Relaxed crystal structures

LiCr2O4 (Imma), relaxed in r2SCAN:
{"group": "Imma", "cell": {"a": 5.741, "b": 5.787, "c": 8.073}, "sites": [["Cr", "4e", 0, 0.25, 0.3696], ["Cr", "4a", 0, 0, 0], ["Li", "4d", 0.25, 0.25, 0.75], ["O", "8h", 0, 0.0047, 0.2428], ["O", "8i", 0.238, 0.25, 0.0019]]}

LiCr2O4 (C2/m), relaxed in r2SCAN:
{"group": "I2/m", "cell": {"a": 10.679, "b": 2.889, "c": 8.973, "beta": 89.51}, "sites": [["Cr", "4i", 0.3574, 0, 0.178], ["Cr", "4i", 0.1468, 0, 0.669], ["O", "4i", 0.1699, 0, 0.1731], ["O", "4i", 0.224, 0, 0.8614], ["O", "4i", 0.8675, 0, 0.5391], ["O", "4i", 0.5373, 0, 0.2108], ["Li", "4i", 0.6645, 0, 0.5126]]}

NaCr2O4 (C2/m), relaxed in r2SCAN:
{"group": "I2/m", "cell": {"a": 10.693, "b": 2.951, "c": 9.078, "beta": 92.48}, "sites": [["Cr", "4i", 0.3546, 0, 0.1767], ["Cr", "4i", 0.1455, 0, 0.6653], ["O", "4i", 0.1664, 0, 0.179], ["O", "4i", 0.2312, 0, 0.855], ["O", "4i", 0.8675, 0, 0.5403], ["O", "4i", 0.538, 0, 0.2146], ["Na", "4i", 0.6311, 0, 0.4907]]}
